Relaxed structures from a DFT study of a free-standing 1.09 nm thick (111) film of RuSi (Pm-3m); 13 atomic layers, both faces Si-terminated

They can include metastable forms, forms that only their symmetry keeps from distorting, and reference structures, such as a clean host or a free molecule. Many lattices were held, and may come from another functional.

A film (6 Ru and 7 Si atoms), relaxed in PBEsol:
13
Lattice="4.1235 0 0 2.0618 3.5711 0 0 0 25.1" pbc="T T F"
Si 0 0 7.612
Ru 2.062 1.19 8.455
Si 4.124 2.381 9.055
Ru 0 0 10.087
Si 2.062 1.19 10.871
Ru 4.124 2.381 11.72
Si 0 0 12.55
Ru 2.062 1.19 13.38
Si 4.124 2.381 14.229
Ru 0 0 15.013
Si 2.062 1.19 16.045
Ru 4.124 2.381 16.645
Si 0 0 17.488

A film (6 Ru and 7 Si atoms), relaxed in r2SCAN:
13
Lattice="4.1235 0 0 2.0618 3.5711 0 0 0 25.1" pbc="T T F"
Si 0 0 7.582
Ru 2.062 1.19 8.426
Si 4.124 2.381 9.046
Ru 0 0 10.068
Si 2.062 1.19 10.854
Ru 4.124 2.381 11.715
Si 0 0 12.55
Ru 2.062 1.19 13.385
Si 4.124 2.381 14.246
Ru 0 0 15.032
Si 2.062 1.19 16.054
Ru 4.124 2.381 16.674
Si 0 0 17.518
